Relaxed structures from a DFT study of these cases:
- the reaction Hf(NMe2)4 → Hf(NMe2)3* + NMe2* (Hf(NMe2)4 = tetrakis(dimethylamido)hafnium) at a full inhibitor layer of aniline (bound by aniline → C6H6N* + ½ H2; 2.0 per nm²), less one molecule per cell, on bare Co(0001)
- tetrakis(dimethylamido)hafnium adsorbed on a full inhibitor layer of aniline (bound by aniline → C6H6N* + ½ H2; 2.0 per nm²), less one molecule per cell, on bare Co(0001)
- the reaction [C6H5N]H* + Hf(NMe2)4 → [C6H5N]Hf(NMe2)3* + HNMe2 (Hf(NMe2)4 = tetrakis(dimethylamido)hafnium) at a full inhibitor layer of aniline (bound by aniline → C6H6N* + ½ H2; 2.0 per nm²), less one molecule per cell, on bare Co(0001)
- the reaction Hf(NMe2)4 → C8H23HfN4* + H* (by C-H scission; Hf(NMe2)4 = tetrakis(dimethylamido)hafnium) at a full inhibitor layer of aniline (bound by aniline → C6H6N* + ½ H2; 2.0 per nm²), less one molecule per cell, on bare Co(0001)
- the reaction [C6H5N]H* + Hf(NMe2)4 → [C6H5N]Hf(NMe2)3* + HNMe2 (Hf(NMe2)4 = tetrakis(dimethylamido)hafnium) at a full inhibitor layer of aniline (bound by aniline → C6H6N* + ½ H2; 2.0 per nm²) on bare Co(0001)
- the reaction Hf(NMe2)4 → C8H23HfN4* + H* (by C-H scission; Hf(NMe2)4 = tetrakis(dimethylamido)hafnium) at a full inhibitor layer of aniline (bound by aniline → C6H6N* + ½ H2; 2.0 per nm²) on bare Co(0001)
- tetrakis(dimethylamido)hafnium adsorbed on a full inhibitor layer of aniline (bound by aniline → C6H6N* + ½ H2; 2.0 per nm²) on bare Co(0001)
- the reaction Hf(NMe2)4 → Hf(NMe2)3* + NMe2* (Hf(NMe2)4 = tetrakis(dimethylamido)hafnium) at a full inhibitor layer of aniline (bound by aniline → C6H6N* + ½ H2; 2.0 per nm²) on bare Co(0001)

They can include metastable forms and reference structures, such as a clean host or a free molecule. Learned potentials proposed many of the starting structures, and made any amorphous part.

A slab (C26Co112H42HfN7, net moment 198.9 μB), relaxed in r2SCAN+rVV10 with the first 56 atoms held:
188
Lattice="13.0347 0 0 -6.5174 11.2884 0 0 0 30" pbc="T T F"
Co 3.724 0.537 6
Co 10.242 0.537 6
Co -0.466 1.344 6
Co 6.052 1.344 6
Co 1.862 2.15 6
Co 8.38 2.15 6
Co 4.19 2.957 6
Co 10.707 2.957 6
Co 0 3.763 6
Co 6.517 3.763 6
Co 2.328 4.569 6
Co 8.845 4.569 6
Co -1.862 5.375 6
Co 4.655 5.375 6
Co 0.465 6.182 6
Co 6.983 6.182 6
Co -3.724 6.988 6
Co 2.793 6.988 6
Co -1.397 7.794 6
Co 5.121 7.794 6
Co 0.931 8.601 6
Co 7.448 8.601 6
Co -3.259 9.407 6
Co 3.259 9.407 6
Co -0.931 10.213 6
Co 5.586 10.213 6
Co -5.121 11.02 6
Co 1.397 11.02 6
Co 5.121 0.269 8.001
Co 11.638 0.269 8.001
Co 0.931 1.075 8.001
Co 7.448 1.075 8.001
Co 3.259 1.881 8.001
Co 9.776 1.881 8.001
Co -0.931 2.688 8.001
Co 5.586 2.688 8.001
Co 1.397 3.494 8.001
Co 7.914 3.494 8.001
Co 3.724 4.3 8.001
Co 10.242 4.3 8.001
Co -0.465 5.107 8.001
Co 6.052 5.107 8.001
Co 1.862 5.913 8.001
Co 8.38 5.913 8.001
Co -2.328 6.719 8.001
Co 4.19 6.719 8.001
Co 0 7.526 8.001
Co 6.517 7.526 8.001
Co -4.19 8.332 8.001
Co 2.328 8.332 8.001
Co -1.862 9.138 8.001
Co 4.655 9.138 8.001
Co 0.466 9.945 8.001
Co 6.983 9.945 8.001
Co -3.724 10.751 8.001
Co 2.793 10.751 8.001
Co 6.503 3.75 10.033
Co 0.018 3.776 10.017
Co 2.331 4.588 10.036
Co -1.852 5.371 10.039
Co 7.016 6.17 10.041
Co -1.373 7.787 10.045
Co 5.109 7.779 10.047
Co -3.246 9.411 10.013
Co 3.253 9.42 10.005
Co 3.723 0.525 10.083
Co 10.25 0.566 10.067
Co 6.038 1.349 10.099
Co -0.451 1.357 10.063
Co 1.863 2.121 10.068
Co 8.405 2.139 10.063
Co 4.186 2.945 10.054
Co 10.705 2.97 10.067
Co 8.887 4.583 10.07
Co 4.664 5.396 10.063
Co 0.498 6.224 10.07
Co -3.733 6.997 10.054
Co 2.815 6.996 10.111
Co 0.911 8.614 10.108
Co 7.437 8.624 10.052
Co -0.909 10.239 10.069
Co 5.596 10.211 10.058
Co -5.154 11.029 10.131
Co 1.383 11.03 10.052
Co -0.906 2.723 11.939
Co 1.416 3.489 11.928
Co 7.907 3.555 11.898
Co 3.744 4.258 11.925
Co -0.405 5.121 11.915
Co -2.327 6.71 11.923
Co 6.488 7.501 11.926
Co -4.207 8.328 11.942
Co -1.842 9.12 11.903
Co 4.637 9.13 11.92
Co 2.778 10.79 11.929
Co 11.644 0.284 11.952
Co 7.422 1.135 12.027
Co 3.288 1.878 12.031
Co 6.059 5.126 11.957
Co 2.345 8.404 11.96
Co -3.744 10.669 11.965
Co 5.092 0.267 12.103
Co 0.897 1.115 12.15
Co 9.79 1.955 12.118
Co 5.611 2.702 12.067
Co 10.339 4.35 12.088
Co 1.93 5.874 12.065
Co 8.398 5.93 12.093
Co -0.034 7.507 12.136
Co 0.456 10.02 12.102
Co 4.221 6.689 12.16
Co 6.924 9.869 12.151
N 4.051 0.86 13.749
N 6.727 2.144 13.667
N 2.962 6.484 13.708
C 7.823 3.014 13.887
C 7.589 4.432 13.884
C 2.037 7.524 13.921
C 2.79 0.294 13.953
C 2.479 8.88 13.983
C -3.858 10.16 14.006
C 1.617 1.125 14.144
C 9.169 2.51 14.08
C 10.249 3.456 14.141
H 6.565 4.747 14.105
C 10.007 4.864 14.131
C 8.658 5.377 14.096
C 0.629 7.225 14.121
C -5.174 9.567 14.12
C 1.501 9.947 14.07
C 0.335 0.533 14.212
C -0.315 8.275 14.181
C 0.115 9.653 14.159
C 6.707 10.385 14.198
H 4.205 1.716 14.277
H 3.504 9.065 14.294
H -2.992 9.587 14.322
H 6.499 1.521 14.439
H 1.845 10.922 14.402
H 1.769 2.148 14.466
H 11.218 3.112 14.489
H -2.24 5.516 14.498
H 3.02 5.808 14.469
H 0.363 6.234 14.467
H 7.79 8.537 14.455
H -0.569 10.41 14.526
H -0.503 1.123 14.568
H 9.298 1.54 14.555
H 4.313 3.999 14.618
H 8.437 6.298 14.628
H -1.311 8.056 14.552
H 5.785 9.958 14.574
H 5.255 6.335 15.154
H 0.98 4.505 15.527
C 4.223 3.881 15.716
H 3.393 3.194 15.913
H 0.365 2.921 15.995
H 5.155 3.393 16.049
C 5.127 6.045 16.21
C 0.405 3.977 16.301
H -0.625 4.368 16.271
N 4.007 5.141 16.393
H 6.069 5.588 16.552
H 2.113 9.226 16.671
H 4.983 6.968 16.781
H -0.163 8.285 16.795
N 1.589 7.371 17.548
H 3.432 8.389 17.498
C 2.358 8.598 17.539
N 1.017 4.127 17.607
H -0.407 6.716 17.585
C 0.169 7.645 17.625
Hf 2.467 5.539 17.7
H 0.41 2.242 18.341
H 2.176 9.197 18.445
C 0.373 3.309 18.608
H -0.093 8.165 18.56
H -0.689 3.574 18.727
H 4.648 3.995 19.053
H 0.865 3.436 19.573
N 3.251 5.479 19.57
C 4.347 4.595 19.916
H 5.229 5.156 20.257
H 2.038 6.968 20.408
H 4.069 3.902 20.724
C 2.852 6.3 20.694
H 3.685 6.917 21.061
H 2.507 5.687 21.539

A slab (C26Co112H42HfN7, net moment 199.1 μB), relaxed in r2SCAN+rVV10 with the first 56 atoms held:
188
Lattice="13.0347 0 0 -6.5174 11.2884 0 0 0 30" pbc="T T F"
Co 3.724 0.537 6
Co 10.242 0.537 6
Co -0.466 1.344 6
Co 6.052 1.344 6
Co 1.862 2.15 6
Co 8.38 2.15 6
Co 4.19 2.957 6
Co 10.707 2.957 6
Co 0 3.763 6
Co 6.517 3.763 6
Co 2.328 4.569 6
Co 8.845 4.569 6
Co -1.862 5.375 6
Co 4.655 5.375 6
Co 0.465 6.182 6
Co 6.983 6.182 6
Co -3.724 6.988 6
Co 2.793 6.988 6
Co -1.397 7.794 6
Co 5.121 7.794 6
Co 0.931 8.601 6
Co 7.448 8.601 6
Co -3.259 9.407 6
Co 3.259 9.407 6
Co -0.931 10.213 6
Co 5.586 10.213 6
Co -5.121 11.02 6
Co 1.397 11.02 6
Co 5.121 0.269 8.001
Co 11.638 0.269 8.001
Co 0.931 1.075 8.001
Co 7.448 1.075 8.001
Co 3.259 1.881 8.001
Co 9.776 1.881 8.001
Co -0.931 2.688 8.001
Co 5.586 2.688 8.001
Co 1.397 3.494 8.001
Co 7.914 3.494 8.001
Co 3.724 4.3 8.001
Co 10.242 4.3 8.001
Co -0.465 5.107 8.001
Co 6.052 5.107 8.001
Co 1.862 5.913 8.001
Co 8.38 5.913 8.001
Co -2.328 6.719 8.001
Co 4.19 6.719 8.001
Co 0 7.526 8.001
Co 6.517 7.526 8.001
Co -4.19 8.332 8.001
Co 2.328 8.332 8.001
Co -1.862 9.138 8.001
Co 4.655 9.138 8.001
Co 0.466 9.945 8.001
Co 6.983 9.945 8.001
Co -3.724 10.751 8.001
Co 2.793 10.751 8.001
Co 10.253 0.547 10.047
Co 8.383 2.141 10.049
Co 4.195 2.945 10.045
Co 0.021 3.776 10.015
Co 6.513 3.759 10.049
Co 2.336 4.59 10.035
Co 7.014 6.179 10.045
Co 5.107 7.78 10.043
Co 7.438 8.632 10.047
Co -3.245 9.415 10.012
Co 3.249 9.42 10.002
Co 3.728 0.527 10.082
Co 6.045 1.343 10.111
Co -0.449 1.353 10.055
Co 1.867 2.126 10.067
Co 10.709 2.979 10.058
Co 8.881 4.597 10.087
Co -1.855 5.366 10.057
Co 4.67 5.395 10.06
Co 0.495 6.223 10.078
Co -3.73 7 10.056
Co 2.816 6.992 10.101
Co -1.377 7.779 10.054
Co 0.902 8.612 10.104
Co -0.912 10.235 10.065
Co 5.596 10.209 10.06
Co -5.151 11.032 10.13
Co 1.383 11.035 10.061
Co -0.892 2.721 11.922
Co 1.422 3.503 11.928
Co 7.961 3.526 11.924
Co 3.753 4.258 11.917
Co -0.412 5.117 11.925
Co -2.336 6.691 11.946
Co 6.476 7.532 11.918
Co -4.205 8.347 11.927
Co 2.335 8.392 11.94
Co -1.845 9.113 11.903
Co 4.629 9.126 11.918
Co 2.769 10.771 11.942
Co 11.661 0.273 11.951
Co 3.303 1.885 12.025
Co 9.823 1.887 11.968
Co 6.064 5.138 11.965
Co -3.745 10.678 11.966
Co 5.093 0.264 12.104
Co 0.903 1.131 12.139
Co 7.422 1.137 12.065
Co 5.627 2.705 12.058
Co 10.322 4.307 12.135
Co 1.926 5.879 12.061
Co 8.367 5.968 12.094
Co 0.446 10.024 12.097
Co 4.215 6.684 12.152
Co -0.037 7.504 12.158
Co 6.925 9.879 12.165
N 4.073 0.861 13.749
N 6.798 2.247 13.666
N 2.977 6.525 13.712
C 2.797 0.325 13.95
C 9.166 2.985 13.929
C 7.758 3.27 13.911
C 7.376 4.655 13.914
C 2.065 7.577 13.909
C 2.521 8.935 13.939
C 1.552 10.011 14.036
C -3.89 10.198 14.017
C 1.646 1.189 14.123
H 9.467 1.936 14.07
H 6.314 4.878 14.09
C 8.34 5.697 14.144
C -5.224 9.646 14.134
C 0.346 0.639 14.199
C 10.144 4.006 14.187
C 9.73 5.361 14.192
C 0.662 7.293 14.156
C -0.268 8.351 14.227
H 3.55 9.122 14.238
C 0.165 9.724 14.163
C 6.678 10.496 14.191
H 4.231 1.724 14.263
H -3.042 9.601 14.336
H 1.823 2.207 14.44
H 1.909 10.984 14.367
H 6.5 1.725 14.488
H 2.945 5.82 14.452
H -2.598 6.123 14.507
H 0.401 6.306 14.518
H 7.711 8.63 14.496
H -0.506 10.491 14.532
H -0.468 1.26 14.558
H -1.909 3.732 14.554
H 3.63 3.742 14.611
H 8.012 6.636 14.572
H -1.264 8.149 14.607
H 5.742 10.1 14.567
H 1.191 4.226 15.013
H 5.921 6.965 15.198
C 3.753 3.807 15.712
H 4.408 7.702 15.672
H 4.779 4.136 15.9
C 5.41 7.45 16.045
H 3.644 2.784 16.113
C 1.438 4.281 16.09
N 2.8 4.721 16.308
H 5.93 8.396 16.262
H 1.256 3.28 16.515
H 0.726 4.972 16.549
H 1.83 9.604 16.677
H 7.207 5.665 16.997
N 5.325 6.598 17.213
H 0.136 7.801 17.204
H 3.497 9.376 17.238
C 2.448 9.207 17.496
Hf 3.402 6.171 17.654
C 6.616 6.225 17.738
N 2.196 7.802 17.72
H 7.208 7.107 18.024
C 0.805 7.546 18.04
H 0.648 6.486 18.281
H 2.225 9.801 18.395
H 6.497 5.598 18.624
H 4.26 3.576 18.681
H 0.479 8.122 18.919
N 3.355 5.298 19.484
C 3.853 3.945 19.629
H 3.062 3.247 19.941
H 4.658 3.886 20.377
H 2.431 6.824 20.58
C 2.809 5.81 20.721
H 1.981 5.186 21.09
H 3.568 5.842 21.516

A slab (C18Co112H18N3, net moment 199.2 μB), relaxed in r2SCAN+rVV10 with the first 56 atoms held:
151
Lattice="13.0347 0 0 -6.5174 11.2884 0 0 0 22.5" pbc="T T F"
Co 3.724 0.537 6
Co 10.242 0.537 6
Co -0.466 1.344 6
Co 6.052 1.344 6
Co 1.862 2.15 6
Co 8.38 2.15 6
Co 4.19 2.957 6
Co 10.707 2.957 6
Co 0 3.763 6
Co 6.517 3.763 6
Co 2.328 4.569 6
Co 8.845 4.569 6
Co -1.862 5.375 6
Co 4.655 5.375 6
Co 0.465 6.182 6
Co 6.983 6.182 6
Co -3.724 6.988 6
Co 2.793 6.988 6
Co -1.397 7.794 6
Co 5.121 7.794 6
Co 0.931 8.601 6
Co 7.448 8.601 6
Co -3.259 9.407 6
Co 3.259 9.407 6
Co -0.931 10.213 6
Co 5.586 10.213 6
Co -5.121 11.02 6
Co 1.397 11.02 6
Co 5.121 0.269 8.001
Co 11.638 0.269 8.001
Co 0.931 1.075 8.001
Co 7.448 1.075 8.001
Co 3.259 1.881 8.001
Co 9.776 1.881 8.001
Co -0.931 2.688 8.001
Co 5.586 2.688 8.001
Co 1.397 3.494 8.001
Co 7.914 3.494 8.001
Co 3.724 4.3 8.001
Co 10.242 4.3 8.001
Co -0.465 5.107 8.001
Co 6.052 5.107 8.001
Co 1.862 5.913 8.001
Co 8.38 5.913 8.001
Co -2.328 6.719 8.001
Co 4.19 6.719 8.001
Co 0 7.526 8.001
Co 6.517 7.526 8.001
Co -4.19 8.332 8.001
Co 2.328 8.332 8.001
Co -1.862 9.138 8.001
Co 4.655 9.138 8.001
Co 0.466 9.945 8.001
Co 6.983 9.945 8.001
Co -3.724 10.751 8.001
Co 2.793 10.751 8.001
Co 10.254 0.547 10.046
Co 8.384 2.141 10.05
Co 4.196 2.942 10.04
Co 0.019 3.777 10.014
Co 6.511 3.758 10.045
Co 2.333 4.59 10.03
Co 7.016 6.179 10.047
Co 5.11 7.781 10.043
Co 7.438 8.634 10.047
Co -3.244 9.418 10.013
Co 3.249 9.417 10.007
Co 3.731 0.529 10.088
Co 6.048 1.34 10.112
Co -0.447 1.353 10.056
Co 1.869 2.125 10.068
Co 10.708 2.978 10.055
Co 8.876 4.6 10.086
Co -1.857 5.368 10.053
Co 4.671 5.397 10.056
Co 0.493 6.223 10.073
Co -3.731 7.001 10.057
Co 2.818 6.996 10.105
Co -1.377 7.781 10.054
Co 0.906 8.609 10.113
Co -0.909 10.236 10.069
Co 5.596 10.21 10.061
Co -5.149 11.034 10.133
Co 1.385 11.032 10.064
Co -0.894 2.72 11.92
Co 1.42 3.503 11.924
Co 7.954 3.526 11.923
Co 3.752 4.256 11.902
Co -0.42 5.114 11.922
Co -2.34 6.695 11.943
Co 6.481 7.532 11.918
Co -4.205 8.353 11.924
Co -1.843 9.114 11.905
Co 4.634 9.123 11.921
Co 2.774 10.773 11.939
Co 11.662 0.273 11.953
Co 3.303 1.891 12.034
Co 9.821 1.887 11.97
Co 6.065 5.134 11.962
Co 1.925 5.883 12.047
Co 2.346 8.395 11.958
Co -3.74 10.682 11.971
Co 5.096 0.266 12.116
Co 0.903 1.136 12.146
Co 7.426 1.129 12.066
Co 5.626 2.7 12.053
Co 10.309 4.303 12.11
Co 8.37 5.975 12.111
Co 0.451 10.012 12.103
Co 4.219 6.674 12.154
Co -0.042 7.496 12.158
Co 6.93 9.885 12.165
N 6.808 2.218 13.659
N 2.989 6.467 13.731
N 4.076 0.898 13.766
C 9.155 3.028 13.915
C 7.738 3.267 13.906
C 7.309 4.636 13.92
C 2.059 7.499 13.928
C 2.799 0.364 13.96
C 2.515 8.854 13.98
C -3.879 10.235 14.023
C 1.642 1.221 14.137
H 9.488 1.991 14.071
H 6.239 4.822 14.088
C 0.652 7.212 14.147
C -5.208 9.672 14.137
C 1.55 9.93 14.075
C 0.347 0.658 14.204
C 10.096 4.086 14.165
C 9.627 5.429 14.19
C 8.23 5.71 14.162
C -0.277 8.274 14.219
C 0.163 9.648 14.175
C 6.689 10.513 14.193
H 4.228 1.77 14.268
H 3.542 9.027 14.289
H -3.026 9.647 14.346
H 2.891 5.687 14.374
H 1.906 10.905 14.396
H 6.484 1.717 14.484
H 1.811 2.243 14.46
H -1.954 3.85 14.549
H -2.726 6.213 14.505
H 0.385 6.222 14.503
H 7.736 8.655 14.499
H -0.51 10.415 14.543
H -0.473 1.27 14.562
H 7.856 6.637 14.577
H -1.272 8.074 14.599
H 5.758 10.11 14.572

A slab (C26Co112H42HfN7, net moment 199.7 μB), relaxed in r2SCAN+rVV10 with the first 56 atoms held:
188
Lattice="13.0347 0 0 -6.5174 11.2884 0 0 0 30" pbc="T T F"
Co 3.724 0.537 6
Co 10.242 0.537 6
Co -0.466 1.344 6
Co 6.052 1.344 6
Co 1.862 2.15 6
Co 8.38 2.15 6
Co 4.19 2.957 6
Co 10.707 2.957 6
Co 0 3.763 6
Co 6.517 3.763 6
Co 2.328 4.569 6
Co 8.845 4.569 6
Co -1.862 5.375 6
Co 4.655 5.375 6
Co 0.465 6.182 6
Co 6.983 6.182 6
Co -3.724 6.988 6
Co 2.793 6.988 6
Co -1.397 7.794 6
Co 5.121 7.794 6
Co 0.931 8.601 6
Co 7.448 8.601 6
Co -3.259 9.407 6
Co 3.259 9.407 6
Co -0.931 10.213 6
Co 5.586 10.213 6
Co -5.121 11.02 6
Co 1.397 11.02 6
Co 5.121 0.269 8.001
Co 11.638 0.269 8.001
Co 0.931 1.075 8.001
Co 7.448 1.075 8.001
Co 3.259 1.881 8.001
Co 9.776 1.881 8.001
Co -0.931 2.688 8.001
Co 5.586 2.688 8.001
Co 1.397 3.494 8.001
Co 7.914 3.494 8.001
Co 3.724 4.3 8.001
Co 10.242 4.3 8.001
Co -0.465 5.107 8.001
Co 6.052 5.107 8.001
Co 1.862 5.913 8.001
Co 8.38 5.913 8.001
Co -2.328 6.719 8.001
Co 4.19 6.719 8.001
Co 0 7.526 8.001
Co 6.517 7.526 8.001
Co -4.19 8.332 8.001
Co 2.328 8.332 8.001
Co -1.862 9.138 8.001
Co 4.655 9.138 8.001
Co 0.466 9.945 8.001
Co 6.983 9.945 8.001
Co -3.724 10.751 8.001
Co 2.793 10.751 8.001
Co 3.735 0.553 10.046
Co -0.478 1.362 10.033
Co 1.857 2.144 10.028
Co -0.001 3.762 10.013
Co -1.876 5.36 10.033
Co 0.469 6.196 10.035
Co 6.99 6.188 10.028
Co -3.726 7.032 10.042
Co -1.355 7.802 10.036
Co 5.136 7.775 10.038
Co 3.256 9.403 10.025
Co 5.617 10.211 10.033
Co 10.221 0.55 10.052
Co 6.032 1.365 10.103
Co 8.402 2.136 10.076
Co 4.218 3.006 10.08
Co 10.674 2.973 10.115
Co 6.53 3.748 10.058
Co 2.364 4.57 10.081
Co 8.868 4.572 10.05
Co 4.632 5.367 10.095
Co 2.799 7.012 10.054
Co 0.937 8.606 10.141
Co 7.474 8.625 10.115
Co -3.259 9.427 10.073
Co -0.915 10.239 10.084
Co -5.128 11.013 10.08
Co 1.367 11.019 10.057
Co 11.618 0.264 11.905
Co 3.262 1.975 11.913
Co 1.355 3.494 11.926
Co 7.947 3.559 11.95
Co -0.463 5.081 11.904
Co 6.048 5.125 11.929
Co 1.842 5.911 11.937
Co 8.393 5.934 11.928
Co -2.3 6.714 11.894
Co -1.834 9.092 11.935
Co 4.662 9.145 11.885
Co 2.758 10.723 11.93
Co 0.903 1.118 11.97
Co 7.402 1.102 12.001
Co -0.934 2.678 11.975
Co 4.22 6.717 12.002
Co 6.518 7.536 11.985
Co -3.739 10.796 12.008
Co 5.075 0.254 12.062
Co 9.823 1.824 12.138
Co 10.293 4.379 12.136
Co 0.005 7.462 12.114
Co -4.148 8.306 12.111
Co 2.405 8.332 12.055
Co 0.439 9.962 12.111
Co 6.901 9.978 12.148
Co 5.648 2.703 12.152
Co 3.676 4.304 12.361
N 6.742 1.986 13.725
N 3.87 0.319 13.766
C 8.012 2.574 13.926
C 8.112 3.996 13.977
C 1.124 7.113 13.989
C 2.449 9.207 14.035
C -3.439 9.3 13.992
C -3.698 10.723 13.99
C -5.078 11.157 13.975
H 1.241 0.933 14.146
H 3.606 1.261 14.069
C 9.222 1.796 14.13
C 9.403 4.64 14.09
C 2.414 7.786 14.109
C -0.096 7.859 14.126
C -4.511 8.368 14.133
C 7.163 8.836 14.107
C 1.215 9.963 14.092
C 10.485 2.437 14.176
C 10.589 3.872 14.169
N 3.481 4.041 14.219
C -0.03 9.299 14.152
C 6.883 10.227 14.18
H 1.43 3.533 14.262
H 7.228 4.545 14.264
H 1.112 6.074 14.316
H -2.455 8.971 14.293
H 6.464 1.294 14.416
H 9.433 5.668 14.429
H 3.449 6.093 14.373
H 6.371 8.131 14.36
H 3.366 9.688 14.367
H 9.152 0.778 14.484
H 11.344 1.865 14.517
H -1.531 4.328 14.53
H -0.864 9.873 14.533
H 5.918 10.577 14.528
H 1.249 10.967 14.484
N 3.527 7.094 14.609
H -0.959 7.361 14.559
H 8.724 7.399 14.564
H 5.414 4.658 14.697
C 2.292 3.629 14.935
C 4.569 4.155 15.163
H 2.428 2.659 15.448
H 4.92 3.178 15.533
H 6.981 6.14 15.451
H 2.036 4.358 15.725
H 4.259 4.73 16.059
C 7.123 6.193 16.532
Hf 4.178 7.477 16.566
H 2.829 11.129 16.615
H 8.067 6.727 16.716
H 1.231 7.478 16.699
H 5.25 11.239 16.792
H 7.246 5.165 16.906
H 1.996 9.596 16.882
N 4.1 9.477 16.966
N 6.012 6.874 17.145
H 6.176 9.773 17.14
C 2.86 10.19 17.19
H 0.857 5.863 17.296
C 5.237 10.29 17.349
C 1.397 6.792 17.536
N 2.809 6.547 17.746
H 2.727 10.455 18.25
H 0.92 7.231 18.426
H 5.214 10.551 18.419
C 6.248 7.177 18.546
H 2.544 4.623 18.571
H 7.116 7.839 18.677
C 3.032 5.583 18.799
H 4.098 5.387 18.928
H 5.381 7.688 18.987
H 6.424 6.268 19.139
H 2.631 5.93 19.763

A slab (C26Co112H42HfN7, net moment 199.4 μB), relaxed in r2SCAN+rVV10 with the first 56 atoms held:
188
Lattice="13.0347 0 0 -6.5174 11.2884 0 0 0 30" pbc="T T F"
Co 3.724 0.537 6
Co 10.242 0.537 6
Co -0.466 1.344 6
Co 6.052 1.344 6
Co 1.862 2.15 6
Co 8.38 2.15 6
Co 4.19 2.957 6
Co 10.707 2.957 6
Co 0 3.763 6
Co 6.517 3.763 6
Co 2.328 4.569 6
Co 8.845 4.569 6
Co -1.862 5.375 6
Co 4.655 5.375 6
Co 0.465 6.182 6
Co 6.983 6.182 6
Co -3.724 6.988 6
Co 2.793 6.988 6
Co -1.397 7.794 6
Co 5.121 7.794 6
Co 0.931 8.601 6
Co 7.448 8.601 6
Co -3.259 9.407 6
Co 3.259 9.407 6
Co -0.931 10.213 6
Co 5.586 10.213 6
Co -5.121 11.02 6
Co 1.397 11.02 6
Co 5.121 0.269 8.001
Co 11.638 0.269 8.001
Co 0.931 1.075 8.001
Co 7.448 1.075 8.001
Co 3.259 1.881 8.001
Co 9.776 1.881 8.001
Co -0.931 2.688 8.001
Co 5.586 2.688 8.001
Co 1.397 3.494 8.001
Co 7.914 3.494 8.001
Co 3.724 4.3 8.001
Co 10.242 4.3 8.001
Co -0.465 5.107 8.001
Co 6.052 5.107 8.001
Co 1.862 5.913 8.001
Co 8.38 5.913 8.001
Co -2.328 6.719 8.001
Co 4.19 6.719 8.001
Co 0 7.526 8.001
Co 6.517 7.526 8.001
Co -4.19 8.332 8.001
Co 2.328 8.332 8.001
Co -1.862 9.138 8.001
Co 4.655 9.138 8.001
Co 0.466 9.945 8.001
Co 6.983 9.945 8.001
Co -3.724 10.751 8.001
Co 2.793 10.751 8.001
Co 10.222 0.554 10.046
Co -0.473 1.363 10.021
Co 0.002 3.757 10.006
Co 8.862 4.572 10.049
Co -1.883 5.358 10.025
Co 0.461 6.199 10.027
Co 6.992 6.189 10.034
Co -3.726 7.034 10.039
Co -1.356 7.804 10.033
Co 5.144 7.779 10.037
Co 3.257 9.399 10.019
Co 5.614 10.213 10.029
Co 1.365 11.008 10.048
Co 3.727 0.57 10.088
Co 6.026 1.364 10.097
Co 1.893 2.139 10.071
Co 8.398 2.136 10.073
Co 10.67 2.976 10.112
Co 6.522 3.746 10.055
Co 2.352 4.581 10.054
Co 4.643 5.37 10.065
Co 2.806 7.008 10.059
Co 0.938 8.602 10.149
Co 7.477 8.621 10.114
Co -3.262 9.433 10.079
Co -0.914 10.242 10.086
Co -5.133 11.01 10.07
Co 4.199 2.984 10.166
Co 11.62 0.258 11.9
Co 1.343 3.518 11.905
Co -0.475 5.085 11.886
Co 6.039 5.12 11.927
Co 1.833 5.942 11.923
Co 8.391 5.931 11.924
Co -2.304 6.712 11.888
Co -1.836 9.09 11.928
Co 4.659 9.143 11.882
Co 2.765 10.727 11.91
Co 0.895 1.102 11.956
Co 7.414 1.068 11.976
Co -0.944 2.669 11.957
Co 7.955 3.558 11.954
Co 4.222 6.708 11.998
Co 6.509 7.53 11.992
Co -3.753 10.805 12.023
Co 5.065 0.235 12.075
Co 9.824 1.825 12.138
Co 5.696 2.687 12.129
Co 10.292 4.381 12.142
Co -0.007 7.453 12.123
Co -4.141 8.287 12.123
Co 2.411 8.335 12.058
Co 0.454 9.943 12.129
Co 6.908 9.963 12.125
Co 3.242 2.01 12.168
Co 3.676 4.319 12.161
N 6.802 1.913 13.694
N 3.885 0.184 13.811
C 8.046 2.546 13.922
N 3.275 3.333 13.881
H 1.12 3.402 13.93
C 8.106 3.972 13.993
C 1.03 7.021 13.991
C -3.472 9.173 14.03
C -3.701 10.601 13.998
C -5.069 11.071 13.985
H 3.628 1.117 14.145
C 9.267 1.79 14.134
C 9.39 4.633 14.1
C 2.35 7.635 14.107
C -0.151 7.827 14.129
C -4.568 8.271 14.138
C 7.118 8.768 14.051
C 2.439 9.055 14.091
C 1.245 9.87 14.135
C 6.866 10.164 14.146
H 1.271 0.842 14.19
C 10.518 2.452 14.175
C 10.591 3.889 14.174
C -0.029 9.263 14.169
H 7.211 4.514 14.279
H 3.455 5.945 14.279
H 0.964 5.99 14.326
H 6.3 8.083 14.28
H 6.507 1.251 14.407
H 9.41 5.662 14.435
H -2.5 8.834 14.359
H 3.395 9.499 14.365
H 9.207 0.768 14.478
H 11.391 1.896 14.506
H 5.293 3.418 14.516
H -1.538 4.363 14.537
H -1.039 7.361 14.546
H -0.856 9.864 14.523
H 5.908 10.523 14.499
H 1.325 10.879 14.51
C 2.004 3.42 14.592
N 3.448 6.914 14.603
H 8.618 7.292 14.572
C 4.293 3.389 14.934
H 1.945 4.341 15.193
H 1.882 2.58 15.299
H 4.234 2.514 15.608
H 4.145 4.277 15.569
H 6.465 6.497 15.837
H 11.129 0.005 16.019
H 6.439 4.818 16.38
H 3.085 10.476 16.403
Hf 3.905 7.538 16.567
C 6.341 5.858 16.721
C 4.118 10.616 16.735
H 6.751 10.195 16.779
H 1.744 5.645 16.895
N 4.809 9.349 16.861
H 0.341 6.715 17.038
N 5.056 6.087 17.354
H 7.181 6.066 17.401
C 6.14 9.533 17.41
C 1.294 6.433 17.51
H 6.664 8.578 17.489
N 2.193 7.564 17.634
H 4.082 11.148 17.698
H 0.703 9.013 18.028
H 4.838 4.125 18.101
C 4.816 5.169 18.446
H 6.099 9.979 18.414
H 1.068 5.992 18.491
C 1.633 8.612 18.458
H 2.34 9.435 18.567
H 3.841 5.363 18.896
H 5.578 5.27 19.231
H 1.393 8.24 19.465
